Relaxed structures from a DFT study of Ti4O7 (P-1)

They can include metastable forms and reference structures, such as a clean host or a free molecule. Learned potentials proposed many of the starting structures, and made any amorphous part.

A crystal (Ti4O7), relaxed in rev-vdW-DF2:
{"group": "P-1", "cell": {"a": 5.589, "b": 6.875, "c": 7.147, "alpha": 64.15, "beta": 71.28, "gamma": 75.49}, "sites": [["O", "2i", 0.0364, 0.603, 0.1266], ["O", "2i", 0.112, 0.9676, 0.1516], ["O", "2i", 0.1425, 0.1617, 0.4153], ["O", "2i", 0.2929, 0.5533, 0.4325], ["O", "2i", 0.3276, 0.7226, 0.7007], ["O", "2i", 0.4141, 0.1161, 0.731], ["O", "2i", 0.4745, 0.3253, 0.9809], ["Ti", "2i", 0.2151, 0.8751, 0.9084], ["Ti", "2i", 0.2197, 0.8655, 0.4136], ["Ti", "2i", 0.3112, 0.4058, 0.7399], ["Ti", "2i", 0.3175, 0.4022, 0.2355]]}
